Relaxed structures: Pm-3m CsPbF3(110) on Pm-3m BaSnO3(110)

3 cells of CsPbF3(110) on 4 of BaSnO3(110), with [1-11] along [001]; the film is strained by −0.8% and −0.8% in the plane and +1.0% along its normal. The learned potential PET-MAD placed the film on the substrate, for up to three pairs of terminations. DFT then relaxed up to 6 Å on each side of the interface, with the rest of the substrate held and the rest of the film rigid, and the same atoms of each slab alone.

The interface (28 Ba, 18 Cs, 54 F, 84 O, 18 Pb and 28 Sn atoms), relaxed in r2SCAN+rVV10:
230
Lattice="8.2465 0 0 0 11.6624 0 0 0 53.76" pbc="T T F"
O 2.063 4.471 6.945
O 6.186 4.471 6.945
O 2.063 10.302 6.945
O 6.186 10.302 6.945
Ba 0.001 5.684 7.953
Ba 4.124 5.684 7.953
Ba 0.001 11.515 7.953
Ba 4.124 11.515 7.953
O 0.001 2.621 8.097
O 4.124 2.621 8.097
O 0.001 8.452 8.097
O 4.124 8.452 8.097
Sn 2.063 2.974 8.194
Sn 6.186 2.974 8.194
Sn 2.063 8.805 8.194
Sn 6.186 8.805 8.194
O 2.062 1.304 9.393
O 6.185 1.304 9.393
O 2.062 7.136 9.393
O 6.185 7.136 9.393
O 2.058 4.23 9.765
O 6.181 4.23 9.765
O 2.058 10.061 9.765
O 6.181 10.061 9.765
O -0.001 0.017 11.024
O 4.123 0.017 11.024
O -0.001 5.848 11.024
Sn 2.061 5.826 11.028
O 4.123 5.848 11.024
Sn 6.184 5.826 11.028
Sn 2.061 11.657 11.028
Sn 6.184 11.657 11.028
Ba 4.121 2.889 11.075
Ba 8.244 2.889 11.075
Ba 4.121 8.72 11.075
Ba 8.244 8.72 11.075
O 2.062 1.458 12.497
O 6.185 1.458 12.497
O 2.062 4.373 12.497
O 6.185 4.373 12.497
O 2.062 7.289 12.497
O 6.185 7.289 12.497
O 2.062 10.205 12.497
O 6.185 10.205 12.497
Ba 0 0 13.955
Ba 4.123 0 13.955
O 0 2.916 13.955
Sn 2.062 2.916 13.955
O 4.123 2.916 13.955
Sn 6.185 2.916 13.955
Ba 0 5.831 13.955
Ba 4.123 5.831 13.955
O 0 8.747 13.955
Sn 2.062 8.747 13.955
O 4.123 8.747 13.955
Sn 6.185 8.747 13.955
O 2.062 1.458 15.413
O 6.185 1.458 15.413
O 2.062 4.373 15.413
O 6.185 4.373 15.413
O 2.062 7.289 15.413
O 6.185 7.289 15.413
O 2.062 10.205 15.413
O 6.185 10.205 15.413
O 0 0 16.87
Sn 2.062 0 16.87
O 4.123 0 16.87
Sn 6.185 0 16.87
Ba 0 2.916 16.87
Ba 4.123 2.916 16.87
O 0 5.831 16.87
Sn 2.062 5.831 16.87
O 4.123 5.831 16.87
Sn 6.185 5.831 16.87
Ba 0 8.747 16.87
Ba 4.123 8.747 16.87
O 2.062 1.458 18.328
O 6.185 1.458 18.328
O 2.062 4.373 18.328
O 6.185 4.373 18.328
O 2.062 7.289 18.328
O 6.185 7.289 18.328
O 2.062 10.205 18.328
O 6.185 10.205 18.328
Ba 0 0 19.786
Ba 4.123 0 19.786
O 0 2.916 19.786
Sn 2.062 2.916 19.786
O 4.123 2.916 19.786
Sn 6.185 2.916 19.786
Ba 0 5.831 19.786
Ba 4.123 5.831 19.786
O 0 8.747 19.786
Sn 2.062 8.747 19.786
O 4.123 8.747 19.786
Sn 6.185 8.747 19.786
O 2.062 1.458 21.244
O 6.185 1.458 21.244
O 2.062 4.373 21.244
O 6.185 4.373 21.244
O 2.062 7.289 21.244
O 6.185 7.289 21.244
O 2.062 10.205 21.244
O 6.185 10.205 21.244
O 0.005 0.04 22.678
Sn 6.195 0.001 22.694
Ba 4.147 2.902 22.678
Ba 8.209 2.917 22.687
O 0.005 5.846 22.693
Sn 2.053 5.846 22.701
O 4.12 5.788 22.702
Sn 6.196 5.837 22.703
Ba 0.011 8.728 22.712
Ba 4.127 8.737 22.698
Sn 2.054 11.647 22.698
O 4.119 11.647 22.724
O 6.152 1.449 24.143
O 6.186 4.364 24.116
O 2.156 7.284 24.148
O 2.018 10.175 24.097
O 6.237 10.22 24.144
O 2.021 4.451 24.229
O 6.138 7.247 24.2
O 2.083 1.345 24.291
O 4.088 2.827 25.481
O 8.232 2.768 25.488
Sn 2.034 2.939 25.525
O 4.156 8.799 25.529
Sn 6.158 2.927 25.587
Ba 4.156 5.793 25.561
O 0.019 8.48 25.558
Sn 2.082 8.739 25.586
Sn 6.218 8.763 25.608
Ba 4.167 11.553 25.588
Ba 8.219 11.647 25.666
Ba 8.195 5.782 25.86
F 6.043 1.321 26.879
F 2.214 7.088 26.919
O 6.187 4.329 26.986
F 5.937 7.219 26.973
O 1.956 10.13 26.978
O 6.47 10.099 27.062
O 2.05 3.59 27.381
F 0.507 0.21 28.363
F 7.908 6.323 28.488
Pb 0.098 9.589 28.454
Pb 2.913 1.949 28.716
Pb 5.847 5.534 28.909
Cs 4.25 9.62 29.083
Cs 6.907 1.918 29.48
Cs 2.071 5.669 29.524
F 4.229 3.524 29.595
F 1.582 2.567 30.345
F 7.041 10.402 30.453
F 4.837 7.209 30.617
F 4.135 0.694 30.726
F 1.727 8.823 30.731
F 6.977 4.696 30.765
Pb 3.127 7.689 32.327
Cs 7.317 7.737 32.259
Cs 1.645 11.45 32.29
Pb 5.778 11.478 32.294
Pb 0.322 3.732 32.378
Cs 4.474 3.677 32.54
F 1.627 5.699 32.629
F 7.07 1.897 32.673
F 4.319 9.675 32.712
F 4.484 0.806 34.008
F 1.735 2.749 34.008
F 7.233 4.693 34.008
F 4.484 6.637 34.008
F 1.735 8.58 34.008
F 7.233 10.524 34.008
Pb 3.109 1.777 35.722
Cs 7.233 1.777 35.722
F 4.484 3.721 35.722
Cs 1.735 5.665 35.722
Pb 5.858 5.665 35.722
F 7.233 7.609 35.722
Pb 0.361 9.552 35.722
Cs 4.484 9.552 35.722
F 1.735 11.496 35.722
F 4.484 0.806 37.436
F 1.735 2.749 37.436
F 7.233 4.693 37.436
F 4.484 6.637 37.436
F 1.735 8.58 37.436
F 7.233 10.524 37.436
F 7.233 1.777 39.15
Pb 0.361 3.721 39.15
Cs 4.484 3.721 39.15
F 1.735 5.665 39.15
Pb 3.109 7.609 39.15
Cs 7.233 7.609 39.15
F 4.484 9.552 39.15
Cs 1.735 11.496 39.15
Pb 5.858 11.496 39.15
F 4.484 0.806 40.864
F 1.735 2.749 40.864
F 7.233 4.693 40.864
F 4.484 6.637 40.864
F 1.735 8.58 40.864
F 7.233 10.524 40.864
F 4.571 3.668 42.31
F 7.319 7.555 42.31
F 1.822 11.443 42.31
Cs 7.242 1.779 42.509
Cs 1.744 5.666 42.509
Cs 4.493 9.554 42.509
Pb 3.133 1.763 42.558
Pb 5.882 5.651 42.558
Pb 0.385 9.538 42.558
F 1.463 2.938 44.076
F 4.212 6.825 44.076
F 6.96 10.713 44.076
F 4.573 0.737 44.246
F 7.322 4.625 44.246
F 1.825 8.512 44.246
F 7.51 1.578 45.572
F 2.013 5.466 45.572
F 4.761 9.353 45.572
Cs 4.612 3.631 45.666
Cs 7.361 7.518 45.666
Cs 1.863 11.405 45.666
Pb 0.537 3.592 45.985
Pb 3.286 7.48 45.985
Pb 6.035 11.367 45.985
F 2.272 2.37 46.727
F 5.021 6.257 46.727
F 7.77 10.145 46.727

The strained slab of Pm-3m CsPbF3(110) alone (18 Cs, 54 F and 18 Pb atoms), relaxed in r2SCAN+rVV10:
90
Lattice="8.2465 0 0 0 11.6624 0 0 0 32" pbc="T T F"
F 5.067 0.392 6.762
F 7.817 4.279 6.762
F 2.319 8.166 6.761
Pb 3.334 1.618 7.472
Pb 6.083 5.505 7.472
Pb 0.585 9.393 7.471
Cs 7.415 1.648 7.795
Cs 1.917 5.535 7.795
Cs 4.666 9.423 7.795
F 4.811 3.489 7.886
F 7.56 7.375 7.886
F 2.063 11.264 7.886
F 1.869 2.651 9.204
F 4.617 6.54 9.205
F 7.366 10.427 9.205
F 4.225 0.987 9.386
F 6.974 4.875 9.385
F 1.477 8.762 9.386
Pb 0.415 3.684 10.887
Cs 4.519 3.699 10.929
Pb 3.164 7.571 10.887
Cs 7.268 7.587 10.929
Cs 1.77 11.474 10.929
Pb 5.912 11.459 10.887
F 7.368 1.683 11.141
F 1.872 5.572 11.141
F 4.62 9.458 11.141
F 4.513 0.783 12.563
F 1.765 2.727 12.563
F 7.262 4.671 12.563
F 4.513 6.615 12.563
F 1.765 8.558 12.563
F 7.262 10.502 12.563
Pb 3.139 1.755 14.277
Cs 7.262 1.755 14.277
F 4.513 3.699 14.277
Cs 1.765 5.643 14.277
Pb 5.888 5.643 14.277
F 7.262 7.587 14.277
Pb 0.39 9.53 14.277
Cs 4.513 9.53 14.277
F 1.765 11.474 14.277
F 4.513 0.783 15.991
F 1.765 2.727 15.991
F 7.262 4.671 15.991
F 4.513 6.615 15.991
F 1.765 8.558 15.991
F 7.262 10.502 15.991
F 7.262 1.755 17.705
Pb 0.39 3.699 17.705
Cs 4.513 3.699 17.705
F 1.765 5.643 17.705
Pb 3.139 7.587 17.705
Cs 7.262 7.587 17.705
F 4.513 9.53 17.705
Cs 1.765 11.474 17.705
Pb 5.888 11.474 17.705
F 4.513 0.783 19.419
F 1.765 2.727 19.419
F 7.262 4.671 19.419
F 4.513 6.615 19.419
F 1.765 8.558 19.419
F 7.262 10.502 19.419
F 4.6 3.646 20.864
F 7.349 7.533 20.864
F 1.851 11.421 20.864
Pb 3.163 1.741 21.113
Cs 7.271 1.757 21.064
Cs 1.774 5.644 21.064
Pb 5.912 5.629 21.113
Pb 0.414 9.516 21.113
Cs 4.523 9.532 21.064
F 1.492 2.916 22.631
F 4.241 6.803 22.631
F 6.99 10.691 22.631
F 4.603 0.715 22.801
F 7.352 4.603 22.801
F 1.854 8.49 22.801
F 7.54 1.556 24.127
F 2.042 5.444 24.127
F 4.791 9.331 24.127
Cs 4.641 3.609 24.221
Cs 7.39 7.496 24.221
Cs 1.892 11.383 24.221
Pb 0.567 3.571 24.54
Pb 3.316 7.458 24.54
Pb 6.064 11.345 24.54
F 2.302 2.348 25.282
F 5.05 6.235 25.282
F 7.799 10.123 25.282
